Relaxed structures: amorphous SiO2/HfO2 with an oxide layer of 50% Ag and 50% W

Each slab has the added oxide between SiO2 below and HfO2 above. Learned potentials melted, quenched and relaxed it. DFT then relaxed only its middle, for up to 12 steps.

A slab (Ag4Hf24O110Si24W4), relaxed in r2SCAN:
166
Lattice="10.5 0 0 0 10.5 0 0 0 30" pbc="T T F"
O 3.78 10.468 5.382
O 1.109 0.936 5.46
O 6.567 9.819 5.64
O 9.047 0.356 5.671
O 8.426 7.992 5.799
Si 2.573 0.771 6.141
Si 8.095 9.594 6.173
Si 10.237 1.318 6.295
O 10.096 2.97 6.306
O 6.473 6.124 6.297
Si 5.128 10.182 6.306
O 3.135 2.263 6.48
O 8.878 5.301 6.544
Si 7.968 6.648 6.654
O 5.051 3.951 6.825
O 5.435 1.147 6.987
O 4.681 8.892 7.191
Si 4.541 2.48 7.276
Si 9.962 4.317 7.268
Si 5.628 5.337 7.448
O 0.673 5.413 7.547
O 2.347 10.496 7.577
O 10.433 0.871 7.85
O 8.275 9.634 7.785
O 2.32 7.533 7.966
O 4.578 6.407 8.056
O 7.896 7.128 8.223
Si 3.906 7.888 8.204
Si 0.96 6.769 8.441
O 10.276 7.886 8.429
O 6.603 4.826 8.646
Si 1.273 0.52 8.681
O 9.624 3.639 8.714
Si 8.754 8.41 8.737
O 4.354 2.448 8.882
Ag 6.577 0.672 9.007
O 1.797 1.965 9.175
O 2.671 4.363 9.591
O 4.144 8.647 9.573
Si 3.031 2.799 9.75
O 1.137 6.384 10.027
O 1.135 10.141 10.027
Si 6.951 5.238 10.23
O 8.185 8.849 10.167
Si 9.485 3.68 10.315
O 8.497 4.922 10.567
Si 1.668 5.016 10.702
O 6.776 6.769 10.672
O 8.933 2.288 10.896
O 0.41 4.021 10.95
O 6.756 0.738 11.087
Si 4.154 8.248 11.152
O 3.279 2.486 11.305
O 6.114 4.329 11.275
Si 7.143 8.208 11.3
O 3.988 6.722 11.433
O 5.656 8.827 11.611
Si 1.43 9.829 11.638
O 2.909 9.162 11.741
Si 7.931 1.455 11.892
O 2.389 4.876 12.149
O 0.123 8.987 12.112
Ag 5.076 0.566 12.553
Si 3.102 3.486 12.603
O 8.06 8.339 12.619
O 8.823 0.386 12.734
O 1.507 0.575 12.665
Si 6.146 3.8 12.813
O 7.164 2.522 12.88
Si 9.297 9.344 13.02
O 4.583 3.642 13.174
Ag 3.364 6.835 13.467
O 2.154 2.828 13.701
Si 2.114 1.228 14.033
O 6.688 4.679 14.073
O 3.7 0.767 14.25
O 9.637 9.103 14.566
O 2.616 7.635 15.208
O 1.339 1.044 15.391
O 5.458 2.396 15.425
W 7.207 3.884 15.729
O 8.02 2.249 15.813
O 8.627 4.83 15.984
W 4.454 1.1 16.106
O 7.695 8.485 16.441
W 9.382 8.736 16.434
O 3.285 9.958 16.419
O 10.287 7.215 16.581
W 3.102 8.011 16.843
O 10.078 10.49 16.808
O 4.809 7.42 16.925
Ag 0.2 4.337 17.008
O 5.673 0.312 17.137
O 6.191 4.258 17.119
O 3.319 1.917 17.195
Hf 1.601 0.45 17.359
Hf 8.998 1.673 17.48
O 2.257 6.619 17.701
O 1.603 8.961 17.842
O 0.441 2.083 18.122
O 9.533 8.711 18.463
O 8.397 3.142 18.626
O 8.057 0.467 18.653
Hf 0.49 7.295 18.742
O 4.159 8.995 18.74
O 4.421 5.493 18.791
O 10.157 5.522 18.807
Hf 5.497 7.266 18.901
O 7.057 5.93 19.196
Hf 5.84 0.07 19.274
O 6.056 2.083 19.337
Hf 5.92 4.085 19.293
O 6.835 8.719 19.333
O 1.969 0.446 19.567
O 2.002 3.866 19.974
Hf 0.967 2.244 20.16
Hf 8.746 5.342 20.172
O 1.919 7.386 20.198
Hf 8.586 9.352 20.165
Hf 3.133 5.473 20.32
Hf 2.961 9.241 20.316
Hf 7.973 2.057 20.454
O 9.795 0.587 20.645
O 9.454 7.344 20.619
O 4.439 0.09 20.711
O 9.853 3.514 20.709
O 4.462 7.313 20.675
O 4.539 4.045 20.757
O 7.319 3.95 20.777
O 7.205 0.223 20.861
O 0.868 2.076 22.321
O 6.121 2.077 22.327
O 0.872 5.573 22.32
O 6.121 5.578 22.328
O 0.87 9.074 22.321
O 6.124 9.074 22.326
O 3.596 2.079 22.523
O 8.841 2.078 22.515
O 3.594 5.58 22.522
O 8.844 5.58 22.514
O 3.593 9.081 22.523
O 8.845 9.078 22.515
Hf 4.71 0.329 22.814
Hf 9.959 0.329 22.803
Hf 4.71 3.831 22.812
Hf 9.958 3.829 22.801
Hf 4.708 7.331 22.814
Hf 9.96 7.329 22.802
Hf 2.122 2.078 23.907
Hf 7.375 2.076 23.909
Hf 2.122 5.576 23.908
Hf 7.377 5.579 23.909
Hf 2.12 9.077 23.909
Hf 7.378 9.075 23.909
O 0.829 0.328 24.276
O 3.269 0.329 24.338
O 6.083 0.327 24.284
O 8.525 0.327 24.331
O 0.829 3.829 24.276
O 3.27 3.829 24.335
O 6.082 3.831 24.284
O 8.523 3.829 24.328
O 0.828 7.328 24.276
O 3.268 7.329 24.337
O 6.082 7.333 24.283
O 8.525 7.327 24.332

A slab (Ag4Hf24O110Si24W4), relaxed in r2SCAN:
166
Lattice="10.5 0 0 0 10.5 0 0 0 30" pbc="T T F"
O 0.8 4.905 5.43
O 2.121 7.28 5.414
O 3.674 9.359 5.719
O 4.831 1.484 5.823
O 0.813 2.128 5.775
O 10.127 7.461 5.785
O 3.021 3.514 5.891
Si 0.868 6.426 5.997
O 6.137 9.443 6.054
Si 1.425 3.586 6.178
O 0.05 10.174 6.188
Si 4.831 10.38 6.297
Si 3.241 7.932 6.386
Si 4.372 2.923 6.579
O 5.405 4.219 6.564
O 4.287 6.705 6.57
Si 9.913 8.779 6.738
O 6.742 6.724 6.806
Si 0.687 0.964 6.925
O 8.355 8.876 6.968
Si 6.857 8.357 7.05
Si 5.452 5.758 7.177
O 1.055 6.288 7.616
O 2.126 0.716 7.668
O 1.073 3.748 7.754
O 2.691 8.242 7.903
O 4.603 10.493 7.89
O 10.264 1.556 8.149
O 4.023 2.496 8.122
O 0.096 8.623 8.201
Si 3.498 0.993 8.52
Si 1.317 7.613 8.506
O 6.269 8.581 8.536
O 5.309 5.519 8.784
Si 0.381 2.865 8.908
O 9.798 3.722 9.796
O 1.487 2.325 9.946
O 1.739 7.058 9.966
Si 6.035 9.278 9.998
O 3.331 0.727 10.091
O 6.834 0.221 10.267
O 4.451 9.101 10.342
Si 5.535 5.513 10.366
O 2.277 4.639 10.6
O 7.082 6.028 10.587
O 1.393 9.472 10.553
O 9.461 7.722 10.797
O 4.251 6.377 10.92
Si 3.033 9.823 10.857
Si 2.626 6.155 10.977
O 5.383 4.052 11.085
O 6.865 8.446 11.136
Si 1.891 3.212 11.23
O 8.508 2.108 11.294
Si 7.95 7.247 11.286
O 9.375 10.204 11.297
Si 8.005 0.571 11.402
Si 9.488 3.374 11.374
Si 10.462 8.986 11.362
O 3.187 2.728 12.046
O 0.48 3.268 12.063
O 8.763 4.474 12.343
Si 4.621 3.421 12.385
O 2.114 6.461 12.476
O 3.133 9.653 12.454
O 0.499 8.63 12.84
O 7.364 0.443 12.897
O 8.036 6.943 12.862
O 5.555 2.295 13.034
O 4.34 4.614 13.436
Hf 2.442 8.149 13.516
Ag 6.282 8.424 13.649
Si 6.239 1.113 13.879
W 8.249 5.266 13.985
Ag 1.394 4.799 14.128
O 4.243 7.205 14.05
O 1.45 2.502 14.393
O 6.484 5.742 14.483
Si 4.833 5.767 14.478
O 5.339 10.401 14.457
O 10.001 0.509 14.693
Ag 9.578 8.64 14.733
O 9.555 6.057 14.793
O 8.236 3.781 14.995
O 6.762 1.636 15.354
O 1.912 8.444 15.377
W 0.679 1.464 15.552
O 4.344 5.338 15.944
O 7.36 8.842 16.011
O 1.798 0.26 16.345
O 1.7 5.325 16.325
Hf 6.176 10.295 16.395
O 2.986 2.813 16.622
Hf 8.132 2.535 16.744
O 10.181 2.451 16.71
O 4.307 9.315 16.726
W 2.591 9.078 17.02
O 9.998 7.902 17.119
W 3.206 4.42 17.162
O 7.978 0.595 17.255
Hf 0.543 6.297 17.727
O 2.376 7.48 17.789
Hf 8.468 9.043 17.764
O 7.08 3.505 18.021
O 9.656 4.931 18.061
O 4.596 4.257 18.347
O 6.318 9.663 18.432
O 2.3 9.936 18.625
O 2.053 4.63 18.691
O 9.755 9.971 19.067
O 8.172 7.827 19.346
O 9.211 2.501 19.552
O 3.495 1.89 19.734
O 0.2 6.75 19.749
Hf 6.013 3.639 19.75
Hf 9.523 4.406 19.915
O 6.278 1.744 19.997
Hf 6.183 10.383 20.236
Hf 2.573 0.281 20.357
Hf 2.552 3.512 20.366
Hf 9.809 8.302 20.422
Hf 9.801 0.935 20.497
O 1.121 1.729 20.593
O 7.637 4.645 20.705
Ag 6.679 6.961 20.721
O 4.339 4.344 20.901
O 0.751 4.364 20.947
O 4.35 9.924 20.917
O 0.748 9.73 20.991
O 8.05 10.061 20.981
O 2.593 3.112 22.547
O 6.09 3.114 22.549
O 9.592 3.109 22.551
O 2.592 8.361 22.563
O 6.091 8.362 22.563
O 9.591 8.358 22.562
O 2.592 5.639 22.748
O 9.595 5.637 22.749
O 2.593 0.387 22.75
O 6.095 0.387 22.753
O 9.593 0.381 22.755
O 6.098 5.639 22.753
Hf 0.843 4.524 23.033
Hf 4.343 4.527 23.033
Hf 7.845 4.524 23.036
Hf 0.844 9.772 23.046
Hf 4.343 9.774 23.046
Hf 7.842 9.772 23.048
Hf 2.594 1.863 24.132
Hf 6.094 1.862 24.134
Hf 9.594 1.858 24.135
Hf 2.594 7.106 24.142
Hf 6.095 7.108 24.144
Hf 9.595 7.105 24.142
O 0.846 3.153 24.504
O 4.34 3.155 24.504
O 7.839 3.151 24.506
O 0.844 8.4 24.518
O 4.342 8.4 24.518
O 7.839 8.399 24.52
O 0.844 0.714 24.565
O 4.344 0.716 24.563
O 7.844 0.713 24.568
O 0.843 5.959 24.564
O 4.343 5.96 24.562
O 7.849 5.958 24.567

A slab (Ag4Hf24O110Si24W4), relaxed in r2SCAN:
166
Lattice="10.5 0 0 0 10.5 0 0 0 30" pbc="T T F"
O 8.537 1.519 5.447
O 7.318 6.586 5.549
O 7.627 9.33 5.483
O 8.149 4.062 5.722
O 9.685 7.836 5.679
O 0.241 3.421 5.79
O 1.026 5.926 5.953
Si 9.214 2.897 6.106
O 5.529 4.662 6.094
Si 8.112 7.9 6.113
Si 7.677 0.293 6.178
O 2.837 4.144 6.341
Si 7.079 5.138 6.283
Si 0.442 7.311 6.532
O 6.146 0.677 6.611
Si 1.261 4.443 6.591
O 1.574 8.473 6.798
Si 4.309 4.074 7.019
O 4.557 2.524 7.332
O 8.451 0.153 7.595
O 9.367 2.627 7.704
O 7.882 7.853 7.734
Si 5.653 1.527 7.93
O 7.405 5.312 7.875
O 10.353 6.924 7.982
O 3.285 7.091 8.095
O 0.984 4.418 8.21
Si 2.449 8.462 8.181
Si 8.473 1.536 8.464
O 7.002 2.208 8.534
O 4.376 4.827 8.454
O 3.362 9.729 8.529
Si 7.291 6.694 8.723
O 5.745 7.101 8.872
Si 4.351 6.326 9.03
O 5.211 0.725 9.236
O 1.363 8.319 9.395
Si 10.293 7.564 9.507
Si 0.148 4.644 9.637
O 9.016 4.295 9.666
O 9.207 1.114 9.831
O 8.516 6.928 9.824
Si 4.144 10.213 9.831
O 0.363 6.166 10.293
O 9.702 8.941 10.32
O 4.16 6.037 10.66
O 4.945 9.088 10.711
O 3.097 0.438 10.805
O 0.667 3.734 10.904
Si 7.954 4.338 10.895
O 6.803 5.562 10.907
Si 9.611 10.451 10.875
O 6.928 3.075 11.031
O 0.502 0.332 11.609
Si 5.396 5.797 11.737
O 8.496 0.093 12.035
Ag 1.889 6.543 12.111
Ag 8.442 7.334 12.08
O 4.634 1.904 12.164
O 8.902 4.418 12.213
Si 3.511 0.753 12.333
Si 5.932 2.843 12.301
Si 5.154 8.874 12.322
Si 10.472 3.921 12.402
O 5.372 7.249 12.533
O 5.344 4.396 12.625
Si 0.715 1.073 13.026
O 6.42 9.631 12.968
O 3.928 9.778 12.972
O 10.379 2.451 13.122
Si 7.444 0.37 13.211
O 2.301 1.368 13.175
O 6.862 1.894 13.255
O 0.76 4.949 13.313
O 0.255 0.112 14.238
O 8.057 6.887 14.2
O 2.909 7.026 14.215
Ag 1.126 8.519 14.373
O 8.157 0.158 14.641
Ag 1.386 4.695 15.336
O 5.325 6.915 15.68
O 10.392 6.987 15.697
W 9.554 0.569 15.836
W 8.661 6.779 15.836
W 3.622 6.895 15.849
O 5.811 1.534 15.864
O 0.49 1.693 16.354
O 3.279 1.171 16.642
O 9.9 9.607 16.62
O 8.377 5.176 16.677
O 3.095 5.315 16.697
O 3.043 8.358 16.731
O 7.877 8.012 16.938
O 8.492 1.446 17.002
W 4.991 1.289 17.329
Hf 1.756 1.486 17.819
O 4.769 2.853 18.26
O 6.43 0.584 18.356
O 1.404 10.041 18.394
O 1.941 3.437 18.477
O 4.197 10.222 18.524
O 9.671 6.743 18.641
O 4.311 6.878 18.625
O 9.711 3.195 18.683
Hf 8.561 4.937 18.724
O 1.81 6.778 18.67
Hf 2.972 5.168 18.819
Hf 2.866 8.611 18.822
Hf 8.324 8.288 18.92
O 9.074 10.207 19.024
Hf 8.245 1.644 19.068
O 7.184 3.528 19.177
O 7.21 6.341 19.346
O 1.391 1.458 19.946
O 6.658 8.708 19.965
Hf 5.528 3.042 20.233
Hf 0.532 3.283 20.211
Hf 0.459 6.763 20.228
Hf 5.517 6.943 20.157
Hf 0.277 10.222 20.174
Hf 5.466 10.369 20.16
O 4.514 4.941 20.419
O 1.513 8.563 20.427
O 1.664 5.023 20.453
O 6.806 1.437 20.58
O 9.56 4.995 20.614
O 4.199 8.589 20.616
O 4.249 1.53 20.67
O 9.535 1.579 20.709
O 9.493 8.354 20.677
O 0.178 3.25 22.322
O 5.426 3.254 22.302
O 0.177 6.754 22.325
O 5.424 6.759 22.304
O 0.178 10.256 22.323
O 5.423 10.265 22.3
O 2.897 3.257 22.506
O 8.151 3.251 22.509
O 2.894 6.758 22.502
O 8.151 6.755 22.512
O 2.894 10.258 22.503
O 8.15 10.254 22.508
Hf 4.013 1.508 22.784
Hf 9.268 1.503 22.804
Hf 4.012 5.008 22.785
Hf 9.266 5.003 22.807
Hf 4.011 8.509 22.783
Hf 9.267 8.506 22.806
Hf 1.433 3.254 23.904
Hf 6.674 3.253 23.89
Hf 1.433 6.755 23.904
Hf 6.674 6.756 23.891
Hf 1.433 10.256 23.905
Hf 6.674 10.256 23.889
O 0.138 1.507 24.281
O 2.582 1.504 24.322
O 5.381 1.512 24.261
O 7.823 1.502 24.323
O 0.136 5.005 24.281
O 2.58 5.007 24.319
O 5.38 5.01 24.258
O 7.82 5.003 24.322
O 0.137 8.507 24.282
O 2.581 8.505 24.321
O 5.381 8.515 24.254
O 7.821 8.506 24.324

A slab (Ag4Hf24O110Si24W4), relaxed in r2SCAN:
166
Lattice="10.5 0 0 0 10.5 0 0 0 30" pbc="T T F"
O 0.289 7.352 5.436
O 8.168 8.371 5.435
O 7.539 0.433 5.595
O 8.546 5.795 5.644
O 2.95 8.216 5.641
O 5.524 9.154 5.566
O 7.878 3.098 5.97
Si 9.219 7.242 5.969
Si 7.068 9.426 6.036
O 3.415 0.221 6.297
O 10.325 4.081 6.341
Si 4.06 9.236 6.296
O 9.895 1.526 6.363
Si 1.636 7.568 6.363
Si 8.265 1.59 6.472
O 1.94 2.366 6.49
Si 8.732 4.411 6.463
Si 0.412 2.685 6.906
O 2.099 6.208 7.136
Si 2.875 1.327 7.341
O 9.375 7.399 7.587
O 1.203 8.597 7.553
O 7.112 9.356 7.668
O 4.313 8.902 7.847
O 4.19 2.051 7.987
O 8.316 4.594 8.007
O 7.849 1.303 8.051
O 9.588 9.929 8.3
Si 10.303 8.498 8.35
O 1.874 0.763 8.531
O 0.317 2.795 8.535
O 5.764 4.244 8.536
O 3.12 4.274 8.561
Si 2.657 5.803 8.61
Si 8.041 10.284 8.636
Si 4.426 3.384 8.889
O 3.954 6.67 9.066
Si 7.217 4.539 9.17
Si 4.172 8.254 9.279
Si 0.924 1.68 9.522
O 1.55 6.006 9.744
O 10.479 8.053 9.904
O 7.219 5.949 9.966
O 2.878 8.918 10.007
O 7.507 3.357 10.247
O 5.406 8.668 10.244
O 7.781 9.986 10.194
O 10.192 1.096 10.427
O 4.502 3.048 10.458
O 1.924 2.232 10.673
Si 0.659 6.851 10.802
O 4.95 0.594 11.249
Si 7.251 6.316 11.544
O 10.232 5.888 11.62
Si 2.559 8.982 11.582
Si 5.269 9.545 11.615
Si 4.755 2.126 11.743
O 8.174 7.684 11.693
Si 8.025 9.301 11.667
Si 7.492 3.351 11.863
O 1.678 7.66 11.906
Si 9.755 1.197 12.008
O 1.942 10.395 11.972
Si 2.003 1.512 12.129
O 5.788 6.58 12.175
O 8.626 2.305 12.332
O 7.734 4.901 12.343
O 3.978 8.91 12.419
O 9.201 10.191 12.372
O 6.068 2.767 12.459
O 6.624 9.549 12.475
O 3.418 2.08 12.718
O 0.563 1.723 12.865
Ag 3.639 6.522 13.193
Ag 0.14 5.564 13.611
Ag 6.206 6.109 14.157
O 9.118 7.081 15.379
O 2.929 0.526 15.496
O 0.852 5.356 15.568
O 5.767 0.538 15.707
O 3.468 6.287 15.743
O 8.523 0.975 16.082
O 6.611 5.993 16.203
O 6.531 8.427 16.216
O 0.667 1.129 16.282
O 1.302 7.978 16.355
W 4.249 0.826 16.624
W 1.833 6.24 16.703
W 8.024 7.153 16.686
Hf 4.925 7.099 16.933
O 3.878 9.157 16.922
O 4.372 2.557 17.049
Hf 1.652 9.861 16.968
Hf 7.192 10.256 16.989
W 9.778 1.453 17.366
O 9.717 3.321 17.518
O 2.439 4.431 17.626
O 8.462 8.745 17.668
O 10.468 10.166 18.034
O 2.897 0.612 18.138
O 8.593 6.075 18.054
O 3.163 7.044 18.2
O 5.545 0.194 18.271
O 5.258 5.453 18.261
O 0.858 6.096 18.356
O 8.321 0.728 18.518
Ag 7.577 3.845 18.46
O 5.655 7.946 18.686
Hf 4.09 3.878 18.765
Hf 0.874 3.911 18.86
Hf 4.031 9.16 19.006
O 0.364 1.93 19.055
O 2.009 9.112 19.146
O 5.736 2.86 19.459
O 2.511 2.895 19.725
Hf 9.115 9.521 19.721
Hf 1.859 0.905 20.008
Hf 1.901 7.182 19.962
Hf 9.012 6.353 20.099
Hf 5.485 6.474 20.111
O 10.472 7.82 20.141
O 7.905 7.938 20.124
Hf 5.826 1.075 20.164
O 3.958 0.176 20.493
O 0.225 4.96 20.475
O 3.938 5.129 20.46
O 7.232 5.333 20.528
O 3.839 7.818 20.539
O 7.343 10.418 20.603
O 0.238 10.418 20.653
O 2.057 1.164 22.218
O 5.553 1.161 22.216
O 9.057 1.159 22.216
O 2.05 6.412 22.212
O 5.556 6.409 22.214
O 9.059 6.409 22.214
O 2.055 3.885 22.407
O 5.557 3.884 22.407
O 9.056 3.881 22.403
O 2.057 9.137 22.408
O 5.556 9.134 22.406
O 9.056 9.133 22.405
Hf 0.305 5.003 22.696
Hf 3.806 5.001 22.695
Hf 7.308 5 22.696
Hf 0.307 10.254 22.699
Hf 3.807 10.254 22.7
Hf 7.307 10.251 22.698
Hf 2.055 2.418 23.8
Hf 5.556 2.416 23.799
Hf 9.056 2.417 23.798
Hf 2.054 7.666 23.796
Hf 5.555 7.666 23.796
Hf 9.056 7.665 23.797
O 0.306 1.126 24.171
O 3.807 1.127 24.172
O 7.305 1.125 24.168
O 0.304 3.568 24.225
O 3.805 3.568 24.225
O 7.307 3.567 24.226
O 0.305 6.375 24.17
O 3.802 6.376 24.163
O 7.308 6.375 24.166
O 0.305 8.817 24.226
O 3.806 8.816 24.225
O 7.305 8.816 24.225

A slab (Ag4Hf24O110Si24W4), relaxed in r2SCAN:
166
Lattice="10.5 0 0 0 10.5 0 0 0 30" pbc="T T F"
O 8.62 4.161 5.367
O 0.747 5.16 5.524
O 5.714 4.137 5.559
O 2.702 7.331 5.652
O 5.277 7.773 5.838
O 3.892 2.138 5.986
Si 7.195 4.681 6.037
O 7.341 6.293 5.976
Si 10.064 4.243 6.186
Si 2.022 5.938 6.241
O 3.81 9.864 6.164
O 3.202 4.806 6.275
Si 4.367 3.67 6.409
Si 3.845 8.242 6.406
O 0.061 2.708 6.535
O 7.486 8.92 6.624
Si 6.628 7.547 6.692
O 9.301 0.423 6.805
Si 3.911 0.792 6.944
O 9.757 8.275 7.538
Si 8.727 9.537 7.456
O 7.202 4.192 7.575
O 9.688 4.899 7.637
O 1.394 6.51 7.624
Si 9.943 1.676 7.659
O 5.21 1.019 7.94
O 2.667 0.768 7.955
O 4.679 3.568 7.998
O 3.847 7.892 8.01
O 6.277 7.185 8.259
Si 0.535 7.675 8.344
Si 8.517 4.153 8.494
O 8.979 2.593 8.611
O 1.433 8.998 8.588
O 0.371 0.977 8.791
Si 5.148 2.332 8.927
O 8.257 10.079 8.906
Si 1.675 0.043 8.992
Si 4.896 7.31 9.117
O 3.841 6.025 9.541
O 6.533 2.572 9.746
O 10.483 7.015 9.72
O 8.274 4.925 9.874
O 4.031 2.204 10.097
O 4.624 8.632 10.194
O 2.225 0.098 10.495
O 5.916 6.597 10.477
Si 8.346 9.928 10.522
O 1.765 5.518 11.032
Si 3.362 5.682 11.024
O 7.83 8.458 10.999
O 9.859 9.932 11.117
O 7.572 0.683 11.243
Si 0.464 6.443 11.151
Si 6.999 2.201 11.261
Si 8.445 4.863 11.47
Si 6.854 7.289 11.521
Si 4.135 2.669 11.635
O 3.94 4.29 11.744
O 9.921 5.385 11.813
Si 4.394 8.337 11.751
O 8.03 3.331 11.864
Si 2.585 0.221 12.048
O 0.679 7.79 12.044
O 3.619 6.94 12.058
O 5.646 2.333 12.186
O 7.534 5.991 12.283
O 3.073 1.731 12.437
Si 0.093 9.261 12.396
O 3.747 9.646 12.455
O 5.846 8.106 12.587
O 1.265 10.287 12.868
Ag 5.594 4.941 13.559
O 9.636 9.118 13.705
O 0.255 6.867 14.71
Ag 5.474 8.606 14.653
O 3.858 4.811 15.122
O 7.015 4.265 15.328
W 10.155 8.306 15.376
O 6.665 0.946 15.649
O 8.231 9.194 15.758
O 9.637 1.248 15.864
O 1.044 9.351 15.868
O 2.72 7.278 16.073
O 1.144 4.692 16.228
W 2.727 5.466 16.294
W 8.172 0.348 16.435
O 4.791 9.268 16.526
O 2.927 0.52 16.77
O 5.051 2.709 16.769
W 6.403 3.89 16.903
Hf 4.98 0.66 17.107
Hf 0.914 0.887 17.125
O 9.752 7.699 17.074
Ag 6.59 7.848 17.433
Hf 2.806 8.815 17.362
Ag 10.068 5.139 17.644
O 5.949 5.466 17.671
O 7.71 3.134 17.892
O 3.346 5.212 17.936
O 7.002 0.303 17.983
O 9.425 10.495 17.981
O 0.984 2.435 18.274
O 1.337 9.961 18.422
O 4.158 7.783 18.563
O 1.534 7.567 18.663
Hf 10.224 8.67 18.891
O 4.595 0.24 19.082
O 8.466 5.402 19.102
O 8.14 8.411 19.157
O 4.741 3.51 19.362
Hf 4.771 5.487 19.48
Hf 8.094 0.213 19.838
O 9.414 1.794 20.034
Hf 8.167 3.499 20.004
Hf 4.837 8.813 20.111
Hf 0.803 2.477 20.234
O 5.975 7.077 20.21
O 6.831 1.865 20.257
Hf 4.676 1.923 20.394
Hf 8.057 6.827 20.369
O 10.189 7.154 20.398
O 2.712 1.846 20.573
O 3.037 5.629 20.63
Hf 1.741 7.172 20.582
O 9.834 9.812 20.62
O 10.131 4.131 20.677
O 6.62 4.697 20.713
O 2.932 8.923 20.724
O 6.498 9.79 20.755
O 1.237 3.121 22.293
O 4.736 3.127 22.291
O 8.244 3.121 22.293
O 1.24 8.37 22.301
O 4.739 8.375 22.298
O 8.248 8.37 22.302
O 1.236 0.399 22.496
O 4.738 0.401 22.49
O 8.241 0.397 22.495
O 1.239 5.649 22.494
O 8.241 5.65 22.49
O 4.74 5.653 22.486
Hf 2.99 4.539 22.774
Hf 6.489 4.54 22.774
Hf 9.99 4.536 22.779
Hf 2.986 9.787 22.783
Hf 6.488 9.788 22.782
Hf 9.99 9.785 22.787
Hf 1.237 1.876 23.881
Hf 4.737 1.876 23.875
Hf 8.238 1.874 23.879
Hf 1.24 7.122 23.885
Hf 4.741 7.123 23.881
Hf 8.243 7.121 23.884
O 2.987 3.171 24.249
O 6.486 3.17 24.245
O 2.988 0.731 24.305
O 6.486 0.73 24.303
O 9.986 0.728 24.309
O 9.988 3.17 24.254
O 2.993 5.976 24.302
O 6.49 5.977 24.302
O 9.989 5.975 24.306
O 2.988 8.419 24.257
O 6.491 8.419 24.254
O 9.993 8.417 24.264
